Relaxed structures from a DFT study of InI3 adsorbed on bare Cu(111)

They can include metastable forms and reference structures, such as a clean host or a free molecule. Learned potentials proposed many of the starting structures, and made any amorphous part.

A slab (64 Cu, 3 I and 1 In atoms), relaxed in rev-vdW-DF2 with the first 32 atoms held:
68
Lattice="10.204 0 0 -5.102 8.8369 0 0 0 27.3591" pbc="T T F"
Cu 0 1.473 5.066
Cu 2.551 1.473 5.066
Cu 5.102 1.473 5.066
Cu 7.653 1.473 5.066
Cu -1.276 3.682 5.066
Cu 1.276 3.682 5.066
Cu 3.826 3.682 5.066
Cu 6.378 3.682 5.066
Cu -2.551 5.891 5.066
Cu 0 5.891 5.066
Cu 2.551 5.891 5.066
Cu 5.102 5.891 5.066
Cu -3.826 8.1 5.066
Cu -1.276 8.1 5.066
Cu 1.276 8.1 5.066
Cu 3.826 8.1 5.066
Cu 1.276 0.737 7.15
Cu 3.826 0.737 7.15
Cu 6.378 0.737 7.15
Cu 8.928 0.737 7.15
Cu 0 2.946 7.15
Cu 2.551 2.946 7.15
Cu 5.102 2.946 7.15
Cu 7.653 2.946 7.15
Cu -1.276 5.155 7.15
Cu 1.276 5.155 7.15
Cu 3.826 5.155 7.15
Cu 6.378 5.155 7.15
Cu -2.551 7.364 7.15
Cu 0 7.364 7.15
Cu 2.552 7.364 7.15
Cu 5.102 7.364 7.15
Cu 2.513 0.011 9.242
Cu 5.061 0.022 9.218
Cu 7.637 0.011 9.224
Cu 10.174 0.027 9.242
Cu 1.254 2.222 9.241
Cu 3.798 2.219 9.212
Cu 6.335 2.222 9.214
Cu 8.908 2.23 9.213
Cu -0.029 4.424 9.219
Cu 2.509 4.426 9.223
Cu 7.633 4.428 9.213
Cu 5.072 4.45 9.215
Cu 1.248 6.644 9.206
Cu 6.341 6.649 9.213
Cu -1.307 6.659 9.223
Cu 3.806 6.651 9.218
Cu 7.603 1.495 11.248
Cu 3.794 3.714 11.246
Cu -2.585 5.904 11.249
Cu 2.503 5.913 11.249
Cu -0.047 1.508 11.289
Cu 2.53 1.496 11.284
Cu 5.091 1.514 11.289
Cu -1.344 3.72 11.292
Cu 1.259 3.728 11.308
Cu 6.337 3.706 11.257
Cu -0.032 5.923 11.251
Cu 5.062 5.881 11.29
Cu -3.871 8.11 11.29
Cu -1.309 8.089 11.312
Cu 1.241 8.114 11.253
Cu 3.757 8.132 11.308
I 3.873 0.697 13.659
I -0.012 3.069 13.659
I 4.965 7.34 13.663
In 1.229 0.738 15.468

A slab (64 Cu, 3 I and 1 In atoms), relaxed in vdW-DF2 with the first 32 atoms held:
68
Lattice="10.6168 0 0 -5.3084 9.1944 0 0 0 28.4661" pbc="T T F"
Cu 0 1.533 5.271
Cu 2.655 1.533 5.271
Cu 5.308 1.533 5.271
Cu 7.963 1.533 5.271
Cu -1.327 3.831 5.271
Cu 1.327 3.831 5.271
Cu 3.981 3.831 5.271
Cu 6.636 3.831 5.271
Cu -2.655 6.13 5.271
Cu 0 6.13 5.271
Cu 2.655 6.13 5.271
Cu 5.308 6.13 5.271
Cu -3.981 8.428 5.271
Cu -1.327 8.428 5.271
Cu 1.327 8.428 5.271
Cu 3.981 8.428 5.271
Cu 1.327 0.766 7.439
Cu 3.981 0.766 7.439
Cu 6.636 0.766 7.439
Cu 9.289 0.766 7.439
Cu 0 3.065 7.439
Cu 2.655 3.065 7.439
Cu 5.308 3.065 7.439
Cu 7.963 3.065 7.439
Cu -1.327 5.363 7.439
Cu 1.327 5.363 7.439
Cu 3.981 5.363 7.439
Cu 6.636 5.363 7.439
Cu -2.655 7.662 7.439
Cu 0 7.662 7.439
Cu 2.655 7.662 7.439
Cu 5.308 7.662 7.439
Cu 2.634 0.003 9.601
Cu 5.277 0.018 9.596
Cu 7.963 0.001 9.592
Cu 10.594 0.017 9.603
Cu 1.315 2.312 9.603
Cu 3.969 2.303 9.581
Cu 6.6 2.302 9.582
Cu 9.277 2.317 9.581
Cu -0.018 4.593 9.596
Cu 2.617 4.595 9.594
Cu 5.291 4.629 9.583
Cu 7.958 4.598 9.581
Cu -1.347 6.928 9.592
Cu 1.311 6.905 9.566
Cu 3.975 6.914 9.597
Cu 6.607 6.905 9.582
Cu -0.029 1.548 11.709
Cu 2.647 1.547 11.705
Cu 7.927 1.543 11.698
Cu 6.616 3.844 11.72
Cu 3.971 3.856 11.697
Cu -2.666 6.126 11.699
Cu 2.62 6.137 11.693
Cu -0.011 6.157 11.693
Cu -4 8.431 11.707
Cu 1.319 8.426 11.694
Cu 5.318 1.573 11.754
Cu -1.384 3.852 11.757
Cu 1.339 3.863 11.78
Cu 5.294 6.105 11.758
Cu -1.349 8.398 11.783
Cu 3.931 8.458 11.783
I 4.125 0.585 14.317
I 0.08 3.329 14.32
I 5.025 7.615 14.333
In 1.291 0.765 16.087

The free adsorbate (3 I and 1 In atoms), relaxed in rev-vdW-DF2:
4
pbc="F F F"
In -0.001 0 0
I -2.538 -0.82 -0.042
I 1.389 -0.073 2.274
I 1.15 0.893 -2.232

The free adsorbate (3 I and 1 In atoms), relaxed in vdW-DF2:
4
pbc="F F F"
In -0.001 -0.003 0.001
I -2.605 -0.84 -0.044
I 1.426 -0.074 2.333
I 1.179 0.917 -2.29

A slab (64 Cu, 3 I and 1 In atoms), relaxed in rev-vdW-DF2 with the first 32 atoms held:
68
Lattice="10.204 0 0 -5.102 8.8369 0 0 0 27.3591" pbc="T T F"
Cu 0 1.473 5.066
Cu 2.551 1.473 5.066
Cu 5.102 1.473 5.066
Cu 7.653 1.473 5.066
Cu -1.276 3.682 5.066
Cu 1.276 3.682 5.066
Cu 3.826 3.682 5.066
Cu 6.378 3.682 5.066
Cu -2.551 5.891 5.066
Cu 0 5.891 5.066
Cu 2.551 5.891 5.066
Cu 5.102 5.891 5.066
Cu -3.826 8.1 5.066
Cu -1.276 8.1 5.066
Cu 1.276 8.1 5.066
Cu 3.826 8.1 5.066
Cu 1.276 0.737 7.15
Cu 3.826 0.737 7.15
Cu 6.378 0.737 7.15
Cu 8.928 0.737 7.15
Cu 0 2.946 7.15
Cu 2.551 2.946 7.15
Cu 5.102 2.946 7.15
Cu 7.653 2.946 7.15
Cu -1.276 5.155 7.15
Cu 1.276 5.155 7.15
Cu 3.826 5.155 7.15
Cu 6.378 5.155 7.15
Cu -2.551 7.364 7.15
Cu 0 7.364 7.15
Cu 2.552 7.364 7.15
Cu 5.102 7.364 7.15
Cu 2.511 0.017 9.204
Cu 5.085 0.009 9.216
Cu 7.626 0.003 9.235
Cu 10.172 0.017 9.223
Cu 1.236 2.217 9.223
Cu 3.799 2.24 9.214
Cu 6.346 2.237 9.222
Cu 8.912 2.216 9.217
Cu -0.023 4.45 9.219
Cu 2.536 4.443 9.235
Cu 5.075 4.433 9.225
Cu 7.611 4.426 9.208
Cu -1.285 6.641 9.204
Cu 1.249 6.645 9.227
Cu 6.333 6.648 9.222
Cu 3.799 6.646 9.258
Cu -2.572 5.907 11.221
Cu -0.033 1.533 11.312
Cu 2.526 1.501 11.255
Cu 5.057 1.483 11.258
Cu 7.611 1.506 11.253
Cu -1.31 3.705 11.258
Cu 1.236 3.695 11.251
Cu 3.779 3.679 11.312
Cu 6.374 3.683 11.313
Cu -0.06 5.891 11.313
Cu 2.509 5.901 11.294
Cu 5.083 5.916 11.297
Cu -3.845 8.133 11.291
Cu -1.327 8.136 11.258
Cu 3.778 8.13 11.303
Cu 1.219 8.152 11.314
I 10.053 0.124 13.611
I 5.12 4.437 13.582
I 1.229 6.673 13.588
In -2.378 7.052 13.694

A slab (64 Cu, 3 I and 1 In atoms), relaxed in vdW-DF2 with the first 32 atoms held:
68
Lattice="10.6168 0 0 -5.3084 9.1944 0 0 0 28.4661" pbc="T T F"
Cu 0 1.533 5.271
Cu 2.655 1.533 5.271
Cu 5.308 1.533 5.271
Cu 7.963 1.533 5.271
Cu -1.327 3.831 5.271
Cu 1.327 3.831 5.271
Cu 3.981 3.831 5.271
Cu 6.636 3.831 5.271
Cu -2.655 6.13 5.271
Cu 0 6.13 5.271
Cu 2.655 6.13 5.271
Cu 5.308 6.13 5.271
Cu -3.981 8.428 5.271
Cu -1.327 8.428 5.271
Cu 1.327 8.428 5.271
Cu 3.981 8.428 5.271
Cu 1.327 0.766 7.439
Cu 3.981 0.766 7.439
Cu 6.636 0.766 7.439
Cu 9.289 0.766 7.439
Cu 0 3.065 7.439
Cu 2.655 3.065 7.439
Cu 5.308 3.065 7.439
Cu 7.963 3.065 7.439
Cu -1.327 5.363 7.439
Cu 1.327 5.363 7.439
Cu 3.981 5.363 7.439
Cu 6.636 5.363 7.439
Cu -2.655 7.662 7.439
Cu 0 7.662 7.439
Cu 2.655 7.662 7.439
Cu 5.308 7.662 7.439
Cu 2.623 0.013 9.566
Cu 5.303 -0.001 9.581
Cu 10.592 0.014 9.595
Cu 1.29 2.296 9.587
Cu 3.964 2.328 9.573
Cu 6.611 2.33 9.589
Cu 9.284 2.298 9.586
Cu -0.014 4.629 9.587
Cu 2.647 4.621 9.603
Cu 5.289 4.604 9.595
Cu 7.922 4.602 9.586
Cu -1.323 6.903 9.571
Cu 1.305 6.91 9.601
Cu 3.961 6.913 9.635
Cu 6.596 6.906 9.59
Cu 2.635 9.188 9.611
Cu 5.272 1.53 11.696
Cu 2.648 1.554 11.694
Cu 7.926 1.563 11.696
Cu -1.349 3.844 11.708
Cu 1.303 3.825 11.696
Cu 2.627 6.129 11.741
Cu 5.297 6.138 11.732
Cu -2.651 6.154 11.69
Cu -3.972 8.441 11.727
Cu -1.371 8.46 11.703
Cu -0.016 1.59 11.778
Cu 3.935 3.813 11.757
Cu 6.648 3.824 11.783
Cu -0.052 6.109 11.768
Cu 1.288 8.488 11.779
Cu 3.955 8.451 11.758
I 10.495 0.149 14.25
I 5.4 4.567 14.247
I 1.223 6.951 14.188
In -2.695 7.084 14.464
